Relaxed structures from a DFT study of La on Al's site in a stack of amorphous Al2O3 between Mo(110) electrodes with 6.2 more O per nm²

They can include metastable forms and reference structures, such as a clean host or a free molecule. Learned potentials proposed many of the starting structures, and made any amorphous part.

A periodic cell (Al65LaMo80O113), relaxed in r2SCAN:
259
Lattice="10.3305 0 0 -0.961 10.8722 0 -0.2995 -0.2662 28.168" pbc="T T T"
Mo 9.416 2.967 0.008
Mo 8.842 5.814 0.013
Mo 3.467 9.924 0.028
Mo 6.937 1.109 0.085
Mo 4.298 1.662 0.078
Mo 1.106 5.266 0.087
Mo 0.865 10.6 0.064
Mo 3.618 7.237 0.165
Mo 2.728 3.423 2.146
Mo 7.493 7.51 2.142
Mo -0.409 9.556 2.097
Mo 7.31 10.163 2.105
Mo 2.99 0.703 2.184
Mo 0.34 1.385 2.226
Mo 7.988 2.009 2.186
Mo 5.364 2.711 2.221
Mo 0.048 4.068 2.224
Mo 7.736 4.777 2.156
Mo 5.111 5.428 2.213
Mo 2.474 6.128 2.192
Mo -0.183 6.869 2.196
Mo 4.883 8.16 2.166
Mo 2.196 8.865 2.237
Mo 4.665 10.814 2.223
Mo 9.448 0.358 4.38
Mo 6.85 1.029 4.435
Mo 4.184 1.7 4.436
Mo 1.54 2.386 4.412
Mo 9.207 3.095 4.42
Mo 6.579 3.725 4.423
Mo 3.941 4.423 4.405
Mo 1.28 5.128 4.408
Mo 8.953 5.801 4.425
Mo 6.336 6.473 4.381
Mo 3.693 7.157 4.416
Mo 1.038 7.844 4.369
Mo 8.706 8.539 4.394
Mo 6.09 9.201 4.427
Mo 3.474 9.87 4.419
Mo 0.799 10.542 4.415
Mo 0.336 1.385 6.625
Mo 2.731 3.384 6.616
Mo 0.075 4.071 6.642
Mo 7.741 4.765 6.636
Mo 5.11 5.411 6.604
Mo 2.487 6.084 6.591
Mo -0.196 6.819 6.629
Mo 7.524 7.542 6.59
Mo 2.268 8.824 6.631
Mo -0.414 9.559 6.567
Mo 3.004 0.656 6.681
Mo 8.026 2.005 6.673
Mo 5.423 2.659 6.657
Mo 4.911 8.121 6.661
Mo 7.275 10.226 6.698
Mo 4.705 10.791 6.779
Mo 1.101 7.938 8.624
Mo 8.847 5.873 8.654
Mo 9.71 0.472 8.845
Mo 4.219 1.589 8.842
Mo 9.234 3.24 8.843
Mo 3.965 4.222 8.786
Mo 1.353 5.078 8.796
Mo 6.22 6.242 8.761
Mo 8.699 8.781 8.808
Mo 0.939 10.491 8.837
Mo 1.609 2.322 8.889
Mo 6.654 3.544 8.909
Mo 3.682 7.081 8.942
Mo 6.061 8.804 8.933
Mo 3.563 9.707 8.952
Mo 6.908 1.105 9.157
O -0.354 4.808 10.003
O 1.996 6.656 10.022
O 7.694 7.287 10.114
O 7.256 10.29 10.127
O 2.643 1.049 10.241
O 2.335 3.844 10.218
O 4.625 5.671 10.163
O 5.054 0.363 10.275
O -0.032 2.125 10.27
O 4.513 8.485 10.509
O 6.457 4.137 10.95
La 0.029 6.984 11.26
O 7.326 1.417 11.484
Al 3.795 0.53 11.65
Al 2.701 3.353 11.84
Al 5.209 5.12 11.796
Al 8.204 -0.096 11.925
Al 7.377 7.221 11.89
Al -0.127 2.273 12.033
O 4.062 2.249 12.107
Al 7.257 3.053 12.076
O 5.723 6.759 12.295
O 0.481 8.867 12.329
O 9.883 0.552 12.364
O 8.569 6.102 12.395
Al 4.517 8.162 12.385
O 7.727 8.885 12.373
O 8.935 3.381 12.565
O 3.583 4.731 12.621
O 3.738 9.96 12.621
O 2.911 7.445 12.783
O 2.494 0.083 12.855
O 1.374 2.801 12.873
O 0.774 5.537 12.875
Al 2.093 9.118 13.047
Al -0.129 10.376 12.951
O 6.042 3.839 13.34
Al 9.47 4.895 13.458
Al 2.394 5.861 13.457
Al 4.659 2.694 13.708
O 6.596 10.621 13.692
Al 7.724 9.319 14.114
Al 4.816 10.463 14.133
O 5.054 8.585 14.156
O 5.553 1.361 14.304
O -0.89 9.76 14.478
O 8.152 5.295 14.641
O 1.702 8.758 14.701
Al 1.696 3.242 14.776
O 0.034 4.043 14.844
O 3.341 2.523 14.877
Al 6.734 4.303 14.97
O 2.218 5.106 15.074
O 7.398 7.94 15.118
O 7.942 2.971 15.45
O -0.204 6.996 15.505
Al 0.126 8.77 15.631
O 3.713 10.486 15.621
O 5.817 5.838 15.672
Al 8.397 6.609 15.689
Al 5.586 7.69 15.654
Al 4.656 1.488 15.991
Al 2.828 9.072 16.026
O 5.52 3.364 16.119
Al 0.771 5.583 16.146
O 0.929 2.288 16.227
Al 9.564 3.145 16.261
O 3.878 7.717 16.382
Al 7.086 2.61 16.951
O 1.371 9.308 16.969
O 6.127 1.127 17.122
O 6.307 9.118 17.055
O 9.211 9.126 17.112
O -0.475 4.699 17.176
Al 5.535 4.948 17.249
O 8.066 6.666 17.397
O 3.437 1.377 17.48
O 1.691 6.392 17.471
O 8.744 2.116 17.624
Al 1.701 1.712 17.68
Al 7.749 8.367 17.741
O 7.09 4.227 17.813
Al 3.54 6.687 17.795
O 3.831 4.806 17.93
Al 5.646 10.499 17.928
O 5.396 6.622 18.138
Al 0.195 9.569 18.17
Al 8.64 5.212 18.504
O 4.115 9.915 18.586
O 1.113 0.356 18.675
Al 4.103 0.493 18.868
O 1.646 2.99 18.943
Al 1.1 6.798 19.101
O 7.533 0.312 19.315
Al 2.941 4.158 19.268
O 2.934 7.575 19.293
Al 8.464 1.928 19.353
O -0.541 6.284 19.508
O 7.549 8.186 19.538
O 0.283 8.475 19.515
Al 6.242 6.843 19.649
O 9.211 3.757 19.728
O 7.433 5.636 19.935
O 2.103 10.351 19.928
O 5.065 1.34 19.995
O 2.026 5.474 20.06
Al 0.416 3.08 20.212
Al 3.33 9.1 20.174
O 7.123 2.705 20.309
O -0.352 1.435 20.373
Al 9.14 7.753 20.382
Al 1.455 -0.01 20.528
O 3.767 3.504 20.675
Al 6.449 0.392 20.803
O 4.901 6.614 20.769
Al 7.706 4.269 20.959
Al 3.134 6.548 20.989
Al 5.41 2.786 21.064
O 4.738 9.631 21.141
O -0.827 9.887 21.346
O 2.598 8.102 21.692
O 1.072 3.565 21.813
Al 9.461 0.495 21.877
O 2.018 0.913 21.865
O 6.079 4.359 21.877
O 6.894 10.568 21.935
O 5.988 1.503 22.229
Al 2.863 3.797 22.234
O 9.075 7.532 22.177
O 8.841 4.713 22.291
O 3.418 5.486 22.434
Al 5.3 5.895 22.431
Al 5.864 9.169 22.434
O 8.873 2.125 22.464
O 6.273 7.466 22.658
Al -0.393 3.469 22.839
Al -0.983 9.165 23.112
Al 3.041 0.912 23.239
Al 7.335 1.924 23.233
O 3.69 2.613 23.249
Al 8.913 6.145 23.287
Al 2.213 8.556 23.345
O -0.178 0.15 23.531
O 2.853 10.186 23.655
O 0.514 8.587 23.865
O 5.345 9.197 24.14
O 7.071 3.299 24.301
O 0.032 5.794 24.27
O 5.144 5.872 24.31
O 7.935 8.982 24.308
O 0.137 3.032 24.413
O 7.603 6.139 24.439
Al 6.611 7.699 24.541
O 7.369 0.83 24.61
O 2.513 7.312 24.591
Al 0.494 1.282 24.757
O 2.219 1.323 24.77
O 2.565 4.327 24.866
Al 4.165 10.28 24.927
Al 3.488 5.87 25.024
Al 6.456 4.804 25.057
Al 3.544 2.686 25.172
Al 0.695 7.275 25.193
Al 7.579 10.52 25.209
O 4.845 1.146 25.27
Al 0.825 4.466 25.348
Al 6.303 2.142 25.498
O 5.134 3.574 25.779
O 9.933 0.443 26.009
O 1.199 5.983 26.435
O 6.597 7.74 26.426
O -0.357 8.097 26.441
O 4.164 9.456 26.471
O 4.077 5.9 26.73
O 0.373 3.481 26.84
O 7.056 4.991 26.794
O 7.345 2.311 26.918
O 6.799 10.402 26.88
O 2.985 2.641 26.951
Mo 5.905 6.37 27.943
Mo 8.402 7.935 27.863
Mo 5.7 8.933 27.949
Mo 9.398 0.255 28.065
Mo 3.84 4.254 28.117
Mo 0.711 7.527 28.142
Mo 1.35 2.167 28.164
Mo 6.243 3.539 28.153

A periodic cell (Al65LaMo80O113), relaxed in r2SCAN:
259
Lattice="10.3305 0 0 -0.961 10.8722 0 -0.2995 -0.2662 28.168" pbc="T T T"
Mo 9.37 2.986 0.008
Mo 8.797 5.834 0.014
Mo 3.416 9.946 0.027
Mo 6.884 1.127 0.086
Mo 4.244 1.679 0.076
Mo 1.05 5.285 0.09
Mo 0.811 10.622 0.06
Mo 3.568 7.252 0.157
Mo 2.671 3.446 2.143
Mo 7.435 7.535 2.142
Mo -0.466 9.581 2.097
Mo 7.252 10.184 2.106
Mo 2.931 0.727 2.18
Mo 0.283 1.407 2.225
Mo 7.93 2.033 2.185
Mo 5.307 2.738 2.219
Mo -0.013 4.09 2.227
Mo 7.678 4.803 2.154
Mo 5.055 5.453 2.217
Mo 2.416 6.153 2.19
Mo -0.243 6.893 2.197
Mo 4.823 8.183 2.162
Mo 2.138 8.888 2.233
Mo 4.606 10.84 2.22
Mo 9.385 0.378 4.386
Mo 6.785 1.056 4.428
Mo 4.114 1.728 4.429
Mo 1.475 2.402 4.412
Mo 9.146 3.119 4.417
Mo 6.512 3.754 4.421
Mo 3.876 4.45 4.406
Mo 1.219 5.154 4.405
Mo 8.886 5.828 4.424
Mo 6.268 6.501 4.381
Mo 3.629 7.184 4.417
Mo 0.968 7.875 4.367
Mo 8.638 8.559 4.401
Mo 6.022 9.229 4.424
Mo 3.399 9.898 4.412
Mo 0.729 10.563 4.418
Mo 0.268 1.395 6.634
Mo 5.354 2.691 6.644
Mo 2.665 3.411 6.609
Mo 0.016 4.079 6.635
Mo 7.668 4.801 6.63
Mo 5.042 5.462 6.624
Mo 2.41 6.113 6.584
Mo -0.257 6.843 6.62
Mo 7.449 7.578 6.603
Mo 4.815 8.163 6.633
Mo 2.183 8.848 6.629
Mo -0.499 9.579 6.592
Mo 2.929 0.678 6.681
Mo 7.959 2.034 6.662
Mo 7.202 10.26 6.698
Mo 5.577 -0.034 6.753
Mo 8.836 5.852 8.636
Mo 0.99 7.956 8.632
Mo 9.617 0.431 8.849
Mo 4.139 1.624 8.836
Mo 9.185 3.231 8.827
Mo 3.871 4.253 8.755
Mo 1.292 5.11 8.804
Mo 6.179 6.427 8.773
Mo 8.551 8.684 8.845
Mo 0.855 10.513 8.843
Mo 1.55 2.343 8.889
Mo 6.566 3.608 8.866
Mo 3.57 7.146 8.933
Mo 5.922 8.95 8.907
Mo 3.447 9.756 8.935
Mo 6.817 1.23 9.153
O -0.386 4.777 9.986
O 1.867 6.706 10.05
O 4.521 5.746 10.096
O 2.268 3.854 10.232
O 7.827 6.989 10.171
O 7.194 10.242 10.236
O 5.012 0.399 10.263
O 2.582 1.106 10.28
O -0.077 2.121 10.261
O 4.449 8.514 10.492
O 6.289 4.188 10.862
La -0.154 6.928 11.322
O 7.359 1.722 11.375
Al 3.781 0.523 11.645
Al 5.048 5.127 11.704
Al 8.152 0.229 11.832
Al 2.733 3.285 11.816
Al 7.364 6.754 11.901
Al -0.014 2.181 12.036
Al 7.469 3.467 11.989
O 4.114 2.223 12.109
O 8.3 5.3 12.167
O 0.586 8.827 12.2
O 9.917 0.461 12.265
O 5.659 6.696 12.265
Al 4.537 8.143 12.37
O 8.156 8.142 12.537
O 3.513 4.723 12.56
O 3.757 9.935 12.613
O 2.5 0.055 12.843
O 9.068 3.117 12.768
O 2.944 7.413 12.787
O 1.445 2.762 12.896
O 0.691 5.564 12.934
Al -0.101 10.285 12.873
Al 2.132 9.078 13.018
O 6.109 3.869 13.335
Al 2.366 5.848 13.438
O 6.646 10.36 13.358
Al 9.515 4.699 13.521
Al 4.83 2.627 13.668
Al 7.809 9.095 13.939
Al 4.863 10.394 14.081
O 5.095 8.542 14.158
O 5.723 1.295 14.283
O -0.862 9.7 14.396
O 8.225 5.36 14.603
O 1.727 8.745 14.673
O 3.474 2.478 14.842
Al 1.812 3.208 14.798
O 0.133 4.027 14.916
Al 6.789 4.338 14.958
O 2.284 5.091 15.058
O 7.434 7.966 15.216
O 8.023 3.043 15.482
O -0.147 7 15.539
Al 0.153 8.778 15.607
O 3.757 10.47 15.582
O 5.884 5.841 15.69
Al 8.457 6.621 15.72
Al 5.629 7.695 15.694
Al 4.735 1.46 15.974
Al 2.857 9.064 15.998
O 5.591 3.359 16.11
Al 0.823 5.566 16.148
O 1.019 2.265 16.243
Al 9.641 3.137 16.313
O 3.909 7.719 16.388
O 1.404 9.328 16.938
Al 7.139 2.627 16.951
O 6.197 1.122 17.107
O 6.317 9.115 17.092
O 9.243 9.147 17.09
O -0.42 4.702 17.212
Al 5.584 4.94 17.257
O 8.12 6.665 17.426
O 3.503 1.365 17.481
O 1.738 6.383 17.477
O 8.796 2.112 17.637
Al 1.774 1.698 17.7
Al 7.785 8.377 17.724
O 7.128 4.223 17.847
Al 3.579 6.685 17.799
O 3.876 4.798 17.931
Al 5.688 10.508 17.949
O 5.432 6.621 18.139
Al 0.228 9.576 18.143
Al 8.688 5.226 18.533
O 4.157 9.923 18.603
O 1.163 0.35 18.686
Al 4.145 0.495 18.884
O 1.693 2.981 18.954
Al 1.136 6.804 19.103
O 7.564 0.328 19.334
Al 2.98 4.161 19.271
O 2.969 7.58 19.297
Al 8.493 1.94 19.365
O -0.503 6.312 19.542
O 7.586 8.204 19.531
O 0.327 8.502 19.502
Al 6.282 6.859 19.647
O 9.252 3.769 19.744
O 5.104 1.358 19.998
O 7.468 5.652 19.95
O 2.155 10.358 19.951
O 2.064 5.476 20.06
Al 0.452 3.068 20.215
Al 3.372 9.101 20.18
O 7.159 2.72 20.326
O -0.333 1.435 20.369
Al 9.177 7.804 20.396
Al 1.492 -0.052 20.524
O 3.8 3.512 20.685
Al 6.476 0.403 20.817
O 4.934 6.628 20.769
Al 7.735 4.285 20.97
Al 3.166 6.553 20.988
Al 5.445 2.801 21.067
O 4.763 9.645 21.161
O -0.817 9.861 21.332
O 2.619 8.102 21.697
O 1.1 3.567 21.816
Al 9.492 0.496 21.871
O 2.011 0.897 21.863
O 6.105 4.375 21.888
O 6.919 10.577 21.95
O 6.013 1.52 22.238
Al 2.886 3.806 22.236
O 9.079 7.539 22.192
O 8.863 4.716 22.306
O 3.445 5.494 22.439
Al 5.322 5.91 22.434
O 8.905 2.126 22.468
Al 5.883 9.189 22.456
O 6.279 7.484 22.677
Al -0.365 3.473 22.838
Al -0.984 9.166 23.127
Al 3.028 0.91 23.241
Al 7.365 1.941 23.235
O 3.685 2.608 23.256
Al 8.919 6.15 23.296
Al 2.215 8.555 23.345
O -0.149 0.142 23.519
O 2.848 10.188 23.657
O 0.518 8.591 23.873
O 5.353 9.222 24.161
O 7.086 3.314 24.305
O 0.036 5.801 24.279
O 5.153 5.894 24.32
O 7.93 8.991 24.32
O 0.148 3.032 24.418
O 7.61 6.146 24.451
O 7.378 0.852 24.612
O 2.511 7.315 24.597
Al 6.608 7.701 24.552
Al 0.487 1.275 24.759
O 2.214 1.319 24.777
O 2.558 4.339 24.864
Al 4.146 10.281 24.936
Al 3.49 5.875 25.017
Al 6.455 4.812 25.056
Al 3.533 2.692 25.172
Al 0.69 7.285 25.201
Al 7.547 10.517 25.223
O 4.841 1.145 25.286
Al 0.819 4.474 25.352
Al 6.294 2.152 25.482
O 5.123 3.579 25.758
O 9.912 0.438 26.007
O 6.573 7.755 26.436
O -0.395 8.099 26.434
O 1.184 5.998 26.451
O 4.121 9.449 26.475
O 4.05 5.909 26.735
O 0.327 3.506 26.84
O 7.017 5.01 26.801
O 7.302 2.328 26.926
O 2.948 2.664 26.946
O 6.754 10.42 26.883
Mo 5.86 6.386 27.949
Mo 8.361 7.955 27.862
Mo 5.654 8.948 27.952
Mo 9.349 0.277 28.065
Mo 6.185 3.556 28.147
Mo 3.78 4.272 28.132
Mo 0.661 7.548 28.142
Mo 1.302 2.191 28.161

A periodic cell (Al65LaMo80O113), relaxed in r2SCAN:
259
Lattice="10.3305 0 0 -0.961 10.8722 0 -0.2995 -0.2662 28.168" pbc="T T T"
Mo 9.44 2.961 0.008
Mo 6.572 3.807 -0.001
Mo 8.862 5.812 0.01
Mo 3.487 9.911 0.03
Mo 6.956 1.105 0.089
Mo 4.319 1.657 0.074
Mo 1.132 5.263 0.09
Mo 0.886 10.592 0.068
Mo 3.637 7.233 0.167
Mo 2.752 3.41 2.141
Mo 7.516 7.501 2.141
Mo -0.388 9.547 2.098
Mo 7.33 10.152 2.106
Mo 3.012 0.694 2.183
Mo 0.361 1.374 2.228
Mo 8.01 1.998 2.189
Mo 5.386 2.701 2.225
Mo 0.072 4.053 2.223
Mo 7.761 4.762 2.159
Mo 5.134 5.419 2.214
Mo 2.502 6.114 2.191
Mo -0.158 6.857 2.198
Mo 4.908 8.151 2.167
Mo 2.219 8.855 2.242
Mo 4.685 10.806 2.224
Mo 9.471 0.348 4.382
Mo 6.875 1.018 4.442
Mo 4.206 1.689 4.437
Mo 1.56 2.372 4.42
Mo 9.234 3.079 4.426
Mo 6.603 3.714 4.425
Mo 3.966 4.414 4.409
Mo 1.313 5.107 4.406
Mo 8.98 5.784 4.419
Mo 6.361 6.462 4.378
Mo 3.722 7.147 4.419
Mo 1.07 7.829 4.365
Mo 8.731 8.526 4.386
Mo 6.112 9.193 4.43
Mo 3.501 9.862 4.422
Mo 0.825 10.53 4.415
Mo -0.369 9.542 6.536
Mo 0.352 1.353 6.646
Mo 2.753 3.367 6.623
Mo 7.766 4.745 6.629
Mo 5.139 5.399 6.608
Mo 2.522 6.067 6.592
Mo -0.154 6.781 6.608
Mo 7.551 7.522 6.573
Mo 2.306 8.815 6.628
Mo 3.027 0.648 6.687
Mo 8.044 1.987 6.687
Mo 5.442 2.659 6.661
Mo 0.099 4.044 6.65
Mo 4.949 8.119 6.671
Mo 7.311 10.207 6.712
Mo 4.73 10.792 6.789
Mo 8.893 5.829 8.646
Mo 1.146 7.9 8.609
Mo 8.83 8.605 8.728
Mo 4.21 1.591 8.842
Mo 9.252 3.198 8.849
Mo 4.002 4.226 8.786
Mo 1.381 5.056 8.793
Mo 6.272 6.247 8.766
Mo 0.924 10.47 8.841
Mo 9.67 0.331 8.864
Mo 1.608 2.288 8.893
Mo 6.679 3.56 8.915
Mo 3.733 7.099 8.944
Mo 6.16 8.842 8.967
Mo 3.602 9.707 8.951
Mo 6.894 1.062 9.137
O -0.326 4.788 10.005
O 2.043 6.635 10.01
O 7.593 7.437 10.123
O 2.64 1.018 10.243
O 2.352 3.828 10.211
O 4.652 5.687 10.162
O 7.078 10.447 10.199
O 5.055 0.373 10.275
O -0.031 2.1 10.277
O 4.536 8.502 10.508
O 6.479 4.189 10.957
La 0.095 7.006 11.268
O 7.265 1.494 11.607
Al 3.797 0.557 11.658
Al 5.223 5.162 11.804
Al 2.699 3.392 11.852
Al 7.379 7.304 11.908
Al 8.149 -0.004 11.997
Al -0.133 2.315 12.036
O 4.053 2.279 12.108
Al 7.261 3.132 12.114
O 5.729 6.801 12.311
O 0.469 8.912 12.322
O 9.858 0.606 12.404
O 8.591 6.182 12.375
Al 4.516 8.198 12.39
O 7.704 8.967 12.398
O 8.95 3.451 12.563
O 3.585 4.772 12.619
O 3.735 9.993 12.626
O 2.901 7.481 12.769
O 2.489 0.115 12.868
O 1.37 2.841 12.88
O 0.789 5.565 12.888
Al -0.144 10.419 12.955
Al 2.083 9.157 13.051
O 6.027 3.893 13.354
Al 9.475 4.953 13.461
Al 2.408 5.898 13.472
Al 4.654 2.726 13.708
O 6.585 10.667 13.771
Al 7.725 9.368 14.143
O 5.034 8.615 14.168
Al 4.803 10.497 14.158
O 5.535 1.396 14.321
O -0.884 9.794 14.489
O 8.139 5.342 14.621
O 1.701 8.77 14.7
Al 1.691 3.282 14.782
O 3.335 2.566 14.88
O 0.032 4.096 14.859
Al 6.725 4.347 14.982
O 2.223 5.144 15.085
O 7.392 7.973 15.12
O 7.938 3.021 15.457
O -0.213 7.022 15.506
Al 0.125 8.794 15.629
O 3.698 10.517 15.636
O 5.818 5.874 15.688
Al 8.387 6.641 15.692
Al 5.582 7.726 15.664
Al 4.648 1.526 15.999
Al 2.823 9.094 16.029
O 5.515 3.399 16.131
O 0.924 2.324 16.232
Al 0.765 5.612 16.152
Al 9.56 3.183 16.271
O 3.874 7.743 16.392
Al 7.081 2.643 16.956
O 1.361 9.338 16.963
O 6.124 1.158 17.126
O 6.3 9.141 17.058
O 9.199 9.152 17.114
O -0.479 4.733 17.19
Al 5.533 4.98 17.265
O 8.059 6.693 17.402
O 3.433 1.409 17.488
O 1.684 6.424 17.478
O 8.74 2.145 17.625
Al 1.697 1.742 17.685
O 7.087 4.256 17.824
Al 3.536 6.713 17.803
Al 7.74 8.392 17.752
O 3.826 4.835 17.939
Al 5.641 10.527 17.927
O 5.392 6.651 18.152
Al 0.184 9.599 18.161
Al 8.639 5.247 18.519
O 4.113 9.939 18.585
O 1.117 0.38 18.681
Al 4.104 0.519 18.871
O 1.64 3.015 18.948
Al 1.096 6.828 19.11
O 7.531 0.332 19.314
Al 2.936 4.183 19.276
O 2.931 7.598 19.3
Al 8.459 1.949 19.354
O -0.55 6.334 19.521
O 7.544 8.214 19.548
O 0.29 8.52 19.517
O 9.212 3.787 19.735
Al 6.241 6.868 19.662
O 7.427 5.658 19.944
O 2.115 10.376 19.937
O 5.068 1.361 19.999
O 2.019 5.499 20.069
Al 0.41 3.094 20.216
Al 3.335 9.12 20.175
O 7.125 2.724 20.316
O 9.963 1.454 20.371
Al 9.144 7.814 20.4
Al 1.461 -0.021 20.526
O 3.765 3.524 20.679
Al 6.45 0.408 20.805
O 4.895 6.632 20.777
Al 7.706 4.289 20.964
Al 3.131 6.566 20.999
Al 5.41 2.804 21.07
O 4.744 9.644 21.14
O -0.84 9.883 21.337
O 2.597 8.122 21.698
O 1.072 3.574 21.817
Al 9.464 0.506 21.875
O 1.996 0.906 21.873
O 6.079 4.374 21.884
O 6.894 10.582 21.939
O 5.99 1.516 22.232
Al 2.862 3.811 22.24
O 9.082 7.547 22.191
O 8.842 4.723 22.297
O 3.417 5.5 22.444
Al 5.302 5.91 22.434
Al 5.868 9.179 22.433
O 8.877 2.13 22.476
O 6.285 7.477 22.654
Al -0.393 3.478 22.844
Al -0.981 9.174 23.126
Al 3.034 0.917 23.237
Al 7.337 1.925 23.239
O 3.687 2.615 23.243
Al 8.92 6.155 23.29
Al 2.22 8.571 23.353
O -0.173 0.153 23.527
O 2.861 10.201 23.658
O 0.521 8.6 23.874
O 5.344 9.197 24.137
O 7.08 3.302 24.306
O 0.039 5.801 24.272
O 5.154 5.89 24.312
O 7.936 8.99 24.317
O 0.139 3.041 24.417
O 7.609 6.146 24.441
Al 6.611 7.703 24.54
O 7.357 0.827 24.615
O 2.521 7.321 24.595
Al 0.495 1.29 24.754
O 2.22 1.33 24.771
O 2.571 4.332 24.861
Al 4.179 10.295 24.927
Al 3.495 5.876 25.023
Al 6.464 4.811 25.056
Al 3.549 2.689 25.169
Al 0.706 7.28 25.195
Al 7.578 10.526 25.215
O 4.845 1.158 25.282
Al 0.833 4.47 25.35
Al 6.304 2.154 25.505
O 5.134 3.586 25.77
O 9.93 0.457 26.005
O 1.21 5.983 26.435
O 6.608 7.739 26.427
O -0.34 8.101 26.447
O 4.183 9.471 26.471
O 4.09 5.901 26.729
O 0.393 3.478 26.843
O 7.071 4.987 26.793
O 7.356 2.309 26.921
O 6.813 10.4 26.887
O 3.001 2.639 26.951
Mo 5.921 6.365 27.941
Mo 8.418 7.926 27.862
Mo 5.717 8.93 27.952
Mo 9.417 0.249 28.066
Mo 3.874 4.245 28.103
Mo 0.731 7.521 28.143
Mo 1.371 2.16 28.163
